Relaxed surfaces of CuInTi2 (P4/mmm)

Miller indices refer to the conventional cell with roughly a = 3.0 Å, c = 7.6 Å. A slab's termination, or an adsorbate's site, needn't be the most stable one. Unless it was free, the lattice is the bulk crystal's, which may come from another functional.

A (001) slab (2 Cu, 2 In and 4 Ti atoms, net moment 0.9 μB), relaxed in r2SCAN+rVV10 with the first 3 atoms held:
8
Lattice="2.879 0 0 0 2.879 0 0 0 28.4193" pbc="T T F"
Cu 0 0 11.343
Ti 1.439 1.439 13.083
In 0 0 15.337
In 0 0 7.386
Ti 1.439 1.439 9.633
Ti 1.439 1.439 17.588
Cu 0 0 19.327
Ti 1.439 1.439 20.978
